Relaxed structures from a DFT study of a recoiling C atom in C (Fd-3m); bonded to 4 C, 184-atom cell at 0 K, 54° from pointing at a bonded neighbour, on a line that passes 0.8 Å from the C atom 4.3 Å ahead

They can include metastable forms, forms that only their symmetry keeps from distorting, and reference structures, such as a clean host or a free molecule. Many lattices were held, and may come from another functional. Learned potentials proposed many of the starting structures, and made any amorphous part.

A supercell after a recoil (184 C atoms), relaxed in r2SCAN:
184
Lattice="8.894 -3.5576 -5.3364 1.7788 1.7788 10.6728 0 -10.6728 -3.5576" pbc="T T T"
C 8.064 -13.233 -8.041
C 8.959 -12.347 -7.155
C 8.075 -11.462 -6.264
C 8.093 -7.902 -6.276
C 7.184 -12.345 -5.375
C 5.418 -10.55 -5.389
C 8.976 -10.573 -5.38
C 7.206 -8.784 -5.382
C 8.996 -7.019 -5.385
C 2.731 -11.419 -4.494
C 6.318 -11.426 -4.491
C 4.53 -9.674 -4.491
C 8.104 -9.67 -4.493
C 6.316 -7.899 -4.492
C 8.095 -6.127 -4.49
C 8.978 -12.333 -3.587
C 7.209 -10.552 -3.602
C 3.633 -10.548 -3.597
C 1.845 -8.796 -3.606
C 5.425 -8.794 -3.61
C 9.008 -8.788 -3.609
C 3.634 -7.047 -3.638
C 7.209 -7.012 -3.606
C 5.418 -5.237 -3.61
C 8.969 -5.23 -3.592
C 7.178 -3.454 -3.593
C 2.742 -6.185 -2.78
C 8.078 -11.455 -2.711
C 4.529 -11.408 -2.687
C 2.738 -9.672 -2.711
C 6.316 -9.669 -2.711
C 0.952 -7.914 -2.724
C 4.53 -7.919 -2.733
C 8.101 -7.897 -2.717
C 6.308 -6.127 -2.721
C 4.509 -4.358 -2.73
C 8.067 -4.34 -2.699
C 6.282 -2.564 -2.703
C 1.843 -7.043 -1.859
C 5.431 -7.039 -1.855
C 3.639 -5.343 -1.936
C 3.624 -1.582 -1.887
C 8.96 -10.574 -1.805
C 1.846 -10.542 -1.801
C 5.421 -10.545 -1.813
C 3.633 -8.798 -1.839
C 7.205 -8.79 -1.825
C 8.973 -7.005 -1.819
C 7.169 -5.23 -1.812
C 1.888 -3.461 -1.841
C 5.363 -3.443 -1.805
C 8.961 -3.446 -1.812
C 2.724 -4.567 -1.091
C 2.742 -7.901 -0.952
C 0.946 -6.166 -0.968
C 4.525 -6.184 -0.982
C 4.504 -2.388 -1.01
C 6.294 -11.457 -0.93
C 9.851 -11.462 -0.922
C 0.955 -9.66 -0.918
C 4.521 -9.662 -0.924
C 8.078 -9.68 -0.927
C 6.309 -7.907 -0.94
C 9.849 -7.896 -0.916
C 8.071 -6.117 -0.927
C 6.254 -4.341 -0.904
C 0.998 -2.574 -0.915
C 8.074 -2.554 -0.927
C 3.649 -7.049 -0.151
C 1.795 -5.271 -0.196
C 8.961 -12.352 -0.037
C 7.184 -10.568 -0.04
C 3.629 -10.531 -0.01
C 1.86 -8.767 -0.033
C 5.406 -8.778 -0.044
C 8.962 -8.791 -0.034
C 7.194 -7.024 -0.041
C 5.401 -5.325 -0.028
C 8.958 -5.226 -0.037
C 3.519 -4.165 -0.018
C 7.166 -3.453 -0.034
C 3.624 -2.881 -0.018
C 1.836 -1.611 -0.019
C 5.425 -1.61 -0.049
C 6.293 -9.674 0.849
C 9.848 -9.681 0.85
C 4.481 -7.866 0.848
C 8.076 -7.905 0.848
C 1.031 -4.37 0.811
C 6.255 -2.579 0.831
C 8.073 -11.459 0.85
C 2.739 -9.652 0.867
C 1.015 -7.849 0.855
C 6.303 -6.156 0.852
C 9.85 -6.117 0.85
C 4.417 -4.657 0.946
C 8.063 -4.341 0.853
C 9.854 -2.559 0.857
C 0.943 -0.753 0.863
C 2.752 -2.371 0.963
C 5.408 -10.563 1.738
C 8.96 -10.567 1.741
C 3.62 -8.767 1.745
C 7.185 -8.789 1.739
C 8.96 -7.01 1.733
C 7.176 -5.237 1.737
C 5.341 -3.491 1.737
C 8.96 -3.453 1.741
C 1.903 -3.449 1.732
C 7.167 -1.684 1.737
C 5.398 -7.021 1.751
C 3.632 -1.567 1.826
C 1.876 -7 1.851
C 3.618 -5.363 1.954
C 4.517 -9.667 2.621
C 8.075 -9.678 2.626
C 6.294 -7.898 2.62
C 9.848 -7.901 2.615
C 0.984 -6.113 2.644
C 8.075 -6.12 2.626
C 6.273 -4.355 2.629
C 9.861 -4.345 2.63
C 0.976 -2.563 2.631
C 4.498 -2.558 2.643
C 8.066 -2.569 2.626
C 2.747 -7.893 2.663
C 4.517 -6.184 2.72
C 2.751 -4.368 2.665
C 2.74 -0.724 2.682
C 7.185 -10.562 3.511
C 1.848 -8.798 3.537
C 5.408 -8.773 3.501
C 8.968 -8.788 3.516
C 7.19 -7.007 3.514
C 8.972 -5.233 3.513
C 7.179 -3.458 3.514
C 3.626 -3.447 3.545
C 1.852 -1.659 3.532
C 5.408 -1.674 3.522
C 3.636 -7.047 3.58
C 1.84 -5.226 3.552
C 5.416 -5.245 3.552
C 2.743 -9.684 4.415
C 6.299 -9.636 4.368
C 4.521 -7.916 4.428
C 8.086 -7.891 4.401
C 2.736 -6.128 4.428
C 6.31 -6.125 4.418
C 4.521 -4.344 4.42
C 8.081 -4.347 4.402
C 2.735 -2.556 4.419
C 6.297 -2.565 4.406
C 9.858 -2.569 4.409
C 0.954 -0.776 4.415
C 4.517 -0.775 4.412
C 3.623 -8.784 5.306
C 1.842 -7.012 5.308
C 5.415 -7.021 5.296
C 3.627 -5.237 5.301
C 7.203 -5.236 5.295
C 5.413 -3.454 5.298
C 8.975 -3.458 5.292
C 1.844 -3.449 5.301
C 3.629 -1.667 5.299
C 7.189 -1.676 5.294
C 1.847 0.115 5.301
C 2.729 -7.9 6.188
C 4.52 -6.141 6.169
C 6.305 -4.352 6.174
C 2.734 -4.345 6.179
C 4.519 -2.563 6.179
C 8.08 -2.569 6.181
C 2.738 -0.778 6.184
C 6.3 -0.783 6.18
C 1.837 -8.779 7.082
C 1.844 -5.235 7.068
C 3.631 -3.466 7.053
C 1.853 -1.673 7.07
C 5.411 -1.672 7.062
C 3.629 0.112 7.067
C 2.747 -2.568 7.947
C 4.532 -0.768 7.945
C 1.845 -3.46 8.826
C 1.866 0.096 8.86

A supercell after a recoil (184 C atoms), relaxed in r2SCAN:
184
Lattice="8.894 -3.5576 -5.3364 1.7788 1.7788 10.6728 0 -10.6728 -3.5576" pbc="T T T"
C 8.061 -13.259 -8.028
C 8.957 -12.366 -7.15
C 8.073 -11.479 -6.259
C 8.077 -7.912 -6.272
C 7.191 -12.354 -5.358
C 8.968 -10.587 -5.374
C 5.422 -10.527 -5.384
C 7.198 -8.792 -5.38
C 8.973 -7.035 -5.381
C 2.651 -11.368 -4.475
C 6.375 -11.364 -4.487
C 4.516 -9.665 -4.484
C 8.108 -9.669 -4.487
C 6.307 -7.913 -4.49
C 8.082 -6.146 -4.484
C 8.977 -12.349 -3.585
C 5.504 -12.156 -3.607
C 3.606 -10.532 -3.586
C 7.236 -10.527 -3.598
C 1.83 -8.795 -3.596
C 5.413 -8.794 -3.599
C 8.991 -8.805 -3.598
C 3.624 -7.038 -3.608
C 7.202 -7.038 -3.6
C 5.415 -5.285 -3.614
C 8.972 -5.255 -3.593
C 7.18 -3.48 -3.576
C 8.086 -11.456 -2.707
C 4.528 -11.403 -2.686
C 2.726 -9.674 -2.703
C 6.311 -9.671 -2.703
C 0.943 -7.919 -2.714
C 4.518 -7.919 -2.714
C 8.093 -7.921 -2.706
C 2.726 -6.164 -2.727
C 6.315 -6.165 -2.714
C 4.528 -4.432 -2.728
C 8.086 -4.375 -2.697
C 6.28 -2.606 -2.655
C 1.847 -10.58 -1.816
C 8.956 -10.583 -1.796
C 5.411 -10.546 -1.798
C 3.621 -8.804 -1.827
C 7.192 -8.799 -1.811
C 1.829 -7.046 -1.84
C 5.415 -7.041 -1.835
C 8.986 -7.044 -1.813
C 3.605 -5.302 -1.848
C 7.237 -5.311 -1.81
C 5.505 -3.687 -1.797
C 1.836 -3.467 -1.821
C 8.97 -3.468 -1.814
C 3.516 -1.482 -1.806
C 0.932 -6.174 -0.952
C 2.644 -4.483 -0.954
C 6.29 -11.466 -0.926
C 9.841 -11.468 -0.915
C 0.959 -9.69 -0.922
C 4.513 -9.674 -0.918
C 8.068 -9.691 -0.916
C 2.731 -7.912 -0.942
C 6.294 -7.917 -0.923
C 9.855 -7.921 -0.913
C 4.5 -6.171 -0.943
C 8.104 -6.171 -0.925
C 6.372 -4.477 -0.918
C 4.516 -3.234 -0.894
C 0.955 -2.581 -0.927
C 8.086 -2.572 -0.925
C 4.503 -1.957 -0.925
C 1.759 -5.283 -0.162
C 3.632 -7.06 -0.141
C 8.952 -12.36 -0.03
C 3.629 -10.581 -0.04
C 7.175 -10.58 -0.029
C 1.856 -8.793 -0.034
C 5.394 -8.791 -0.03
C 8.953 -8.804 -0.024
C 7.187 -7.041 -0.03
C 5.403 -5.321 -0.022
C 8.97 -5.252 -0.039
C 3.507 -3.713 -0.033
C 7.192 -3.481 -0.046
C 1.841 -1.684 -0.046
C 0.993 -4.405 0.841
C 2.748 -2.615 0.815
C 6.275 -2.566 0.808
C 8.063 -11.471 0.864
C 2.735 -9.687 0.851
C 6.282 -9.688 0.863
C 9.833 -9.688 0.862
C 1.005 -7.872 0.856
C 4.468 -7.877 0.857
C 8.066 -7.922 0.861
C 6.289 -6.161 0.861
C 9.851 -6.135 0.852
C 4.441 -4.496 0.881
C 8.074 -4.356 0.852
C 9.854 -2.572 0.856
C 0.956 -0.803 0.857
C 3.612 -8.79 1.743
C 5.386 -7.021 1.749
C 8.953 -7.024 1.738
C 7.177 -5.246 1.736
C 1.864 -3.492 1.729
C 5.37 -3.479 1.717
C 8.96 -3.466 1.742
C 3.646 -1.7 1.71
C 7.177 -1.686 1.732
C 5.399 -10.58 1.752
C 8.949 -10.585 1.759
C 7.172 -8.806 1.755
C 1.845 -7.032 1.848
C 3.628 -5.278 1.886
C 4.507 -9.681 2.633
C 6.28 -7.901 2.626
C 9.838 -7.914 2.622
C 0.978 -6.131 2.647
C 8.067 -6.129 2.625
C 6.282 -4.354 2.618
C 9.85 -4.354 2.629
C 0.973 -2.595 2.624
C 4.511 -2.583 2.618
C 8.066 -2.574 2.626
C 2.743 -0.804 2.616
C 8.061 -9.699 2.655
C 2.735 -7.902 2.653
C 4.504 -6.148 2.673
C 2.738 -4.374 2.654
C 1.838 -8.806 3.538
C 5.393 -8.77 3.509
C 8.959 -8.802 3.525
C 7.181 -7.011 3.512
C 1.844 -5.243 3.549
C 5.411 -5.239 3.538
C 8.961 -5.242 3.514
C 3.627 -3.458 3.535
C 7.177 -3.463 3.515
C 1.858 -1.693 3.513
C 5.403 -1.688 3.517
C 7.16 -10.591 3.561
C 3.623 -7.028 3.554
C 2.723 -9.683 4.422
C 6.276 -9.623 4.395
C 4.5 -7.899 4.424
C 8.079 -7.889 4.4
C 2.728 -6.132 4.426
C 6.298 -6.128 4.411
C 8.072 -4.356 4.404
C 4.516 -4.349 4.418
C 2.74 -2.573 4.417
C 6.291 -2.575 4.411
C 9.845 -2.579 4.414
C 0.965 -0.801 4.408
C 4.514 -0.797 4.412
C 3.57 -8.751 5.314
C 1.823 -7.01 5.315
C 5.401 -7.012 5.3
C 7.191 -5.25 5.293
C 3.622 -5.241 5.305
C 1.847 -3.465 5.303
C 5.409 -3.463 5.307
C 8.965 -3.471 5.299
C 3.63 -1.682 5.308
C 7.18 -1.689 5.31
C 1.85 0.094 5.3
C 2.699 -7.888 6.194
C 4.508 -6.134 6.186
C 2.732 -4.354 6.189
C 6.299 -4.374 6.176
C 4.519 -2.571 6.204
C 8.072 -2.588 6.192
C 2.739 -0.791 6.194
C 6.291 -0.799 6.209
C 1.835 -8.803 7.086
C 1.835 -5.244 7.077
C 3.623 -3.469 7.074
C 1.845 -1.686 7.074
C 5.424 -1.681 7.111
C 3.622 0.101 7.089
C 2.73 -2.577 7.958
C 4.523 -0.773 8.003
C 1.828 -3.473 8.834
C 1.84 0.091 8.86
